Relaxed surfaces of Pd5CoSi2 (Pmc21)

Miller indices refer to the conventional cell with roughly a = 7.5 Å, b = 5.3 Å, c = 5.7 Å. A slab's termination, or an adsorbate's site, needn't be the most stable one. Unless it was free, the lattice is the bulk crystal's, which may come from another functional.

A (110) slab (12 Co, 60 Pd and 24 Si atoms, net moment 0.1 μB), relaxed in r2SCAN:
96
Lattice="10.7839 0 0 4.7661 9.6804 0 0 0 25.9115" pbc="T T F"
Pd 12.32 4.334 7.239
Pd 9.311 9.178 7.258
Co 6.906 4.403 7.433
Co 14.675 9.241 7.442
Pd 4.254 3.815 7.515
Pd 12.032 8.654 7.509
Si 3.63 1.574 7.636
Pd 10.643 2.148 7.554
Si 8.361 2.62 7.581
Si 11.412 6.411 7.63
Pd 7.628 6.989 7.564
Si 5.346 7.459 7.598
Pd 6.127 1.708 7.944
Pd 9.546 4.773 7.972
Pd 13.9 6.541 7.965
Pd 6.533 9.612 7.98
Pd 8.582 0.867 9.164
Pd 2.112 2.505 9.24
Pd 5.577 5.698 9.168
Pd 9.895 7.34 9.239
Si 3.274 4.742 9.538
Si 11.03 9.585 9.517
Si 11.062 0.897 9.572
Si 8.065 5.725 9.572
Pd 3.939 0.305 9.824
Pd 7.521 3.464 9.82
Pd 11.731 5.154 9.81
Pd 4.527 8.31 9.835
Pd 4.792 3.008 10.147
Co 10.105 3.011 10.051
Co 7.107 7.831 10.073
Pd 12.567 7.872 10.149
Co 1.731 1.09 11.477
Pd 7.071 1.056 11.458
Pd 4.086 5.906 11.47
Co 9.507 5.928 11.474
Pd 9.87 0.638 11.757
Pd 2.483 3.675 11.808
Pd 6.878 5.475 11.759
Pd 10.241 8.494 11.81
Si 10.974 4.171 11.935
Si 6.241 3.189 11.994
Si 14.017 8.03 11.997
Si 7.955 9.005 11.958
Pd 8.726 3.245 12.341
Pd 4.334 1.47 12.409
Pd 12.134 6.316 12.409
Pd 5.716 8.087 12.364
Pd 11.271 2.408 13.47
Pd 8.26 7.246 13.496
Pd 4.725 4.111 13.559
Pd 12.497 8.957 13.556
Si 8.88 1.478 13.905
Si 5.881 6.307 13.914
Si 2.895 2.498 13.957
Si 10.683 7.335 13.956
Pd 2.377 0.211 14.119
Pd 6.545 1.922 14.149
Pd 10.15 5.054 14.091
Pd 3.551 6.775 14.155
Pd 7.425 4.61 14.44
Co 12.784 4.602 14.411
Co 9.769 9.435 14.413
Pd 15.195 9.472 14.448
Pd 9.695 2.693 15.744
Co 4.337 2.742 15.834
Pd 6.681 7.529 15.761
Co 12.115 7.591 15.835
Pd 8.079 0.439 16.082
Pd 1.702 2.246 16.087
Pd 5.071 5.269 16.081
Pd 9.483 7.083 16.088
Si 5.81 0.951 16.331
Si 13.589 5.797 16.328
Si 8.823 4.819 16.377
Si 5.815 9.66 16.386
Pd 3.565 0.016 16.677
Pd 6.945 3.17 16.738
Pd 11.34 4.862 16.662
Pd 14.721 8.016 16.741
Pd 3.021 4.039 17.916
Pd 10.796 8.878 17.922
Pd 10.281 0.914 17.95
Pd 7.277 5.748 17.952
Si 11.512 3.09 18.266
Si 5.468 4.148 18.317
Pd 12.667 6.736 18.348
Si 8.503 7.92 18.271
Si 13.241 8.992 18.316
Pd 4.891 1.895 18.352
Pd 9.224 3.519 18.391
Pd 6.216 8.358 18.4
Co 7.529 1.407 18.472
Co 4.524 6.246 18.467
Pd 2.183 1.357 18.657
Pd 9.965 6.192 18.657

A (011) slab (12 Co, 60 Pd and 24 Si atoms), relaxed in r2SCAN with the first 32 atoms held:
96
Lattice="10.7901 0 0 0.4676 10.7799 0 0 0 25.2944" pbc="T T F"
Co 3.648 3.493 11.023
Co 9.276 8.883 11.023
Pd 9.009 3.461 11.083
Pd 3.848 8.851 11.083
Pd 4.023 0.828 11.251
Pd 1.002 3.983 11.251
Pd 9.651 6.218 11.251
Pd 6.63 9.373 11.251
Si 5.085 4.869 12.192
Si 10.714 10.259 12.192
Si 2.201 2.108 12.279
Si 7.83 7.498 12.279
Pd 8.009 0.349 12.698
Pd 10.554 1.767 12.666
Pd 5.857 2.596 12.698
Pd 7.384 5.078 12.666
Pd 2.848 5.739 12.698
Pd 5.393 7.157 12.666
Pd 0.696 7.986 12.698
Pd 2.223 10.468 12.666
Si 5.508 0.108 12.962
Si 0.346 5.498 12.962
Si 8.192 2.678 13.152
Si 3.031 8.068 13.152
Pd 3.623 1.477 14.059
Pd 1.633 3.556 14.059
Pd 9.252 6.867 14.059
Pd 7.261 8.946 14.059
Pd 9.702 4.124 14.233
Pd 4.54 9.514 14.233
Co 4.26 4.079 14.272
Co 9.889 9.469 14.272
Pd 6.149 0.722 7.221
Pd 0.988 6.112 7.221
Pd 8.886 1.149 7.431
Pd 6.694 3.437 7.431
Pd 3.724 6.539 7.431
Pd 1.533 8.827 7.431
Co 0.562 0.538 8.139
Si 4.597 4.402 8.123
Co 6.191 5.928 8.139
Si 10.226 9.792 8.123
Si 2.142 2.051 8.538
Si 7.771 7.441 8.538
Pd 4.405 2.173 8.807
Pd 10.623 2.952 8.847
Pd 2.362 4.307 8.807
Pd 8.571 5.096 8.847
Pd 10.034 7.563 8.807
Pd 5.462 8.342 8.847
Pd 7.99 9.697 8.807
Pd 3.41 10.486 8.847
Si 8.146 2.635 9.037
Si 2.985 8.025 9.037
Si 10.9 5.271 9.152
Si 5.739 10.661 9.152
Pd 9.422 0.617 10.144
Pd 6.186 3.997 10.144
Pd 4.261 6.007 10.144
Pd 1.025 9.387 10.144
Co 1.196 1.145 10.443
Pd 6.727 1.275 10.369
Co 6.824 6.535 10.443
Pd 1.566 6.665 10.369
Pd 6.385 0.948 14.942
Co 1.01 0.967 14.885
Pd 1.224 6.338 14.942
Co 6.639 6.357 14.885
Pd 9.134 1.503 15.149
Pd 7.059 3.671 15.149
Pd 3.973 6.893 15.149
Pd 1.898 9.061 15.149
Si 2.54 2.433 16.047
Si 8.169 7.823 16.047
Si 5.146 4.928 16.275
Si 10.775 10.318 16.275
Pd 3.33 0.02 16.566
Pd 4.787 2.513 16.561
Pd 0.164 3.326 16.566
Pd 2.718 4.674 16.561
Pd 8.959 5.41 16.566
Pd 10.416 7.903 16.561
Pd 5.793 8.716 16.566
Pd 8.347 10.064 16.561
Si 5.596 0.192 17.046
Si 8.548 3.019 16.997
Si 0.434 5.582 17.046
Si 3.387 8.409 16.997
Co 1.138 1.09 17.193
Co 6.767 6.48 17.193
Pd 9.602 1.103 17.928
Pd 6.68 4.155 17.928
Pd 4.441 6.493 17.928
Pd 1.518 9.545 17.928
Pd 6.996 1.533 18.183
Pd 1.835 6.923 18.183

A (101) slab (8 Co, 40 Pd and 16 Si atoms, net moment 0.2 μB), relaxed in r2SCAN with the first 32 atoms held:
64
Lattice="5.3092 0 0 0.0063 9.3899 0 0 0 31.2229" pbc="T T F"
Si 4.037 4.579 11.746
Pd 0.372 6.449 11.669
Pd 4.934 2.436 12.18
Co 1.751 4.211 12.229
Pd 4.485 8.901 12.234
Pd 2.311 1.355 12.383
Si 1.461 8.547 12.699
Pd 2.991 6.549 12.764
Pd 4.934 4.724 13.928
Si 1.249 2.843 14.019
Pd 0.365 0.702 14.451
Co 3.549 2.489 14.483
Pd 0.826 7.172 14.499
Pd 2.991 9.009 14.643
Pd 2.311 4.813 15.024
Si 3.85 6.816 14.965
Pd 0.365 2.99 16.199
Si 4.03 1.12 16.275
Pd 4.934 8.367 16.71
Co 1.745 0.751 16.758
Pd 4.479 5.442 16.764
Pd 2.311 7.286 16.913
Si 1.454 5.088 17.228
Pd 2.985 3.09 17.294
Pd 4.928 1.265 18.457
Si 1.249 8.774 18.548
Pd 0.819 3.712 19.029
Pd 0.365 6.633 18.981
Co 3.549 8.42 19.012
Pd 2.985 5.55 19.172
Si 3.844 3.357 19.495
Pd 2.305 1.354 19.554
Pd 0.304 0.442 7.312
Si 4.017 8.022 7.299
Pd 4.944 5.898 7.705
Co 1.732 7.706 7.68
Pd 4.491 2.993 7.787
Pd 2.348 4.865 7.889
Si 1.488 2.647 8.028
Pd 2.959 0.663 8.203
Si 1.244 6.295 9.472
Pd 4.94 8.203 9.471
Pd 0.817 1.289 9.925
Co 3.546 5.973 9.942
Pd 0.357 4.164 9.95
Pd 2.966 3.096 10.097
Si 3.831 0.903 10.416
Pd 2.319 8.298 10.502
Pd 0.379 8.904 20.747
Si 4.087 7.013 20.829
Pd 4.519 1.974 21.246
Pd 4.95 4.865 21.264
Co 1.754 6.608 21.318
Pd 2.295 3.791 21.403
Pd 3.003 9 21.731
Si 1.47 1.597 21.824
Pd 4.992 7.142 23.039
Si 1.187 5.224 23.245
Co 3.552 4.857 23.429
Pd 0.38 3.085 23.48
Pd 0.844 0.22 23.639
Pd 3.083 1.981 23.584
Pd 2.366 7.253 23.786
Si 3.861 9.185 23.953

A (100) slab (8 Co, 40 Pd and 16 Si atoms), relaxed in r2SCAN with the first 24 atoms held:
64
Lattice="5.3092 0 0 0.0126 11.3984 0 0 0 28.4691" pbc="T T F"
Pd 4.485 0.008 12.311
Si 3.857 2.271 12.311
Pd 0.832 2.858 12.311
Si 1.467 5.123 12.311
Pd 4.491 5.707 12.311
Si 3.863 7.971 12.311
Pd 0.838 8.557 12.311
Si 1.473 10.822 12.311
Pd 2.317 1.009 13.867
Pd 2.997 3.859 13.858
Pd 2.323 6.708 13.867
Pd 3.003 9.558 13.858
Pd 4.941 1.826 14.603
Pd 0.378 4.668 14.603
Pd 4.947 7.526 14.603
Pd 0.384 10.367 14.603
Co 3.555 0.029 16.042
Si 1.256 0.612 16.042
Co 1.758 2.865 16.042
Si 4.043 3.472 16.042
Co 3.562 5.728 16.042
Si 1.262 6.311 16.042
Co 1.764 8.564 16.042
Si 4.049 9.172 16.042
Pd 5.04 1.762 7.201
Pd 0.283 4.606 7.204
Pd 5.046 7.461 7.201
Pd 0.289 10.305 7.204
Si 1.267 0.577 8.525
Si 4.039 3.431 8.521
Si 1.273 6.276 8.525
Si 4.045 9.13 8.521
Co 3.571 0.054 8.606
Co 1.744 2.876 8.64
Co 3.577 5.753 8.606
Co 1.75 8.575 8.64
Pd 4.936 1.837 10.053
Pd 0.385 4.684 10.051
Pd 4.942 7.536 10.053
Pd 0.391 10.384 10.051
Pd 3.006 3.847 10.749
Pd 3.012 9.547 10.749
Pd 2.317 0.996 10.752
Pd 2.323 6.695 10.752
Pd 4.947 1.838 17.481
Pd 0.393 4.672 17.495
Pd 4.953 7.537 17.481
Pd 0.399 10.372 17.495
Pd 2.32 1.01 18.198
Pd 3.011 3.862 18.204
Pd 2.326 6.709 18.198
Pd 3.018 9.562 18.204
Pd 4.59 0.024 19.837
Si 3.828 2.232 19.764
Pd 0.729 2.874 19.841
Si 1.497 5.088 19.768
Pd 4.596 5.723 19.837
Si 3.835 7.931 19.764
Pd 0.735 8.573 19.841
Si 1.503 10.787 19.768
Pd 2.295 1.069 21.125
Pd 3.029 3.917 21.12
Pd 2.302 6.768 21.125
Pd 3.035 9.617 21.12

A (001) slab (8 Co, 40 Pd and 16 Si atoms), relaxed in r2SCAN with the first 24 atoms held:
64
Lattice="5.3092 0 0 0 14.9252 0 0 0 25.658" pbc="T T F"
Pd 4.934 1.439 11.021
Pd 4.934 6.023 11.021
Pd 4.934 8.902 11.021
Pd 4.934 13.486 11.021
Pd 2.311 2.175 11.838
Pd 2.311 5.287 11.838
Pd 2.311 9.638 11.838
Pd 2.311 12.75 11.838
Si 1.249 0 12.235
Si 1.249 7.463 12.235
Co 3.549 0 12.819
Pd 4.479 3.731 12.839
Co 3.549 7.463 12.819
Pd 4.479 11.194 12.839
Si 1.454 3.731 13.423
Si 1.454 11.194 13.423
Pd 0.365 1.439 13.879
Pd 0.365 6.023 13.879
Pd 0.365 8.902 13.879
Pd 0.365 13.486 13.879
Pd 2.985 2.184 14.688
Pd 2.985 5.279 14.688
Pd 2.985 9.647 14.688
Pd 2.985 12.741 14.688
Pd 4.617 3.731 7.426
Pd 4.617 11.194 7.426
Si 1.577 3.731 7.746
Si 1.577 11.194 7.746
Pd 0.462 1.407 8.319
Pd 0.462 6.056 8.319
Pd 0.462 8.869 8.319
Pd 0.462 13.518 8.319
Pd 3.012 2.179 8.99
Pd 3.012 5.283 8.99
Pd 3.012 9.642 8.99
Pd 3.012 12.746 8.99
Si 4.084 0 9.244
Si 4.084 7.463 9.244
Co 1.857 0 10.005
Pd 0.831 3.731 9.995
Co 1.857 7.463 10.005
Pd 0.831 11.194 9.995
Si 3.838 3.731 10.584
Si 3.838 11.194 10.584
Si 4.062 0 15.069
Si 4.062 7.463 15.069
Co 1.774 0 15.74
Pd 0.724 3.731 15.651
Co 1.774 7.463 15.74
Pd 0.724 11.194 15.651
Si 3.772 3.731 16.436
Si 3.772 11.194 16.436
Pd 4.898 1.506 16.726
Pd 4.898 5.957 16.726
Pd 4.898 8.969 16.726
Pd 4.898 13.419 16.726
Pd 2.194 2.188 17.393
Pd 2.194 5.275 17.393
Pd 2.194 9.651 17.393
Pd 2.194 12.737 17.393
Si 1.024 0 17.955
Co 3.334 0 17.998
Si 1.024 7.463 17.955
Co 3.334 7.463 17.998

A (111) slab (12 Co, 60 Pd and 24 Si atoms), relaxed in r2SCAN with the first 38 atoms held:
96
Lattice="9.3899 0 0 2.4646 13.9636 0 0 0 24.2455" pbc="T T F"
Pd 3.491 2.327 10.123
Pd 9.418 9.309 10.123
Pd 8.868 3.224 10.217
Pd 5.405 10.206 10.217
Pd 7.044 5.466 10.584
Pd 3.581 12.448 10.584
Pd 2.847 6.229 10.733
Pd 8.774 13.211 10.733
Co 9.367 6.761 10.977
Co 5.904 13.743 10.977
Pd 1.203 1.192 11.452
Co 1.716 3.913 11.539
Si 5.04 6.675 11.537
Pd 7.131 8.174 11.452
Co 7.643 10.895 11.539
Si 10.967 13.657 11.537
Si 6.77 3.384 11.706
Si 3.307 10.366 11.706
Pd 4.571 4.24 12.021
Pd 10.498 11.221 12.021
Pd 5.225 1.418 12.332
Pd 1.762 8.399 12.332
Si 3.083 2.37 12.576
Si 9.01 9.352 12.576
Pd 8.145 1.734 12.665
Pd 8.766 4.507 12.749
Si 1.345 5.965 12.654
Pd 4.682 8.715 12.665
Pd 5.303 11.489 12.749
Si 7.273 12.947 12.654
Pd 6.413 5.987 13.314
Pd 2.95 12.969 13.314
Pd 3.488 6.367 13.568
Pd 9.415 13.349 13.568
Pd 2.937 0.283 13.661
Pd 8.864 7.265 13.661
Pd 1.113 2.525 14.029
Pd 7.04 9.506 14.029
Pd 6.948 1.429 7.286
Pd 3.486 8.41 7.286
Pd 2.774 2.087 7.401
Pd 8.701 9.069 7.401
Co 9.256 2.711 7.642
Co 5.793 9.692 7.642
Si 5.02 2.613 7.999
Si 10.947 9.595 7.999
Pd 7.149 4.127 8.077
Pd 3.686 11.109 8.077
Co 7.59 6.84 8.226
Co 4.127 13.822 8.226
Si 3.277 6.304 8.268
Si 9.204 13.285 8.268
Pd 4.541 0.178 8.571
Pd 10.469 7.159 8.571
Pd 1.807 4.399 8.806
Pd 7.735 11.381 8.806
Si 9.039 5.264 9.026
Si 5.576 12.246 9.026
Si 1.335 1.962 9.238
Pd 4.682 4.661 9.151
Si 7.262 8.944 9.238
Pd 10.609 11.642 9.151
Pd 8.727 0.436 9.282
Pd 5.265 7.418 9.282
Pd 6.376 1.99 9.888
Pd 2.914 8.972 9.888
Pd 6.331 3.326 14.166
Pd 2.869 10.308 14.166
Co 3.519 3.814 14.41
Co 9.447 10.796 14.41
Pd 1.176 5.252 14.923
Pd 7.103 12.234 14.923
Co 5.222 0.98 14.961
Si 8.544 3.773 15.045
Co 1.759 7.962 14.961
Si 5.082 10.754 15.045
Si 0.768 0.53 15.327
Si 6.695 7.511 15.327
Pd 7.886 1.238 15.485
Pd 4.424 8.22 15.485
Pd 5.266 5.51 15.818
Pd 11.194 12.492 15.818
Pd 2.969 1.616 16.029
Si 3.06 6.322 16.005
Pd 8.897 8.598 16.029
Si 8.988 13.304 16.005
Pd 8.149 5.878 16.088
Pd 4.686 12.86 16.088
Si 4.885 3.044 16.217
Si 10.812 10.026 16.217
Pd 0.508 2.76 16.651
Pd 6.436 9.742 16.651
Pd 7.047 3.499 16.887
Pd 2.905 4.202 16.902
Pd 3.585 10.48 16.887
Pd 8.832 11.184 16.902
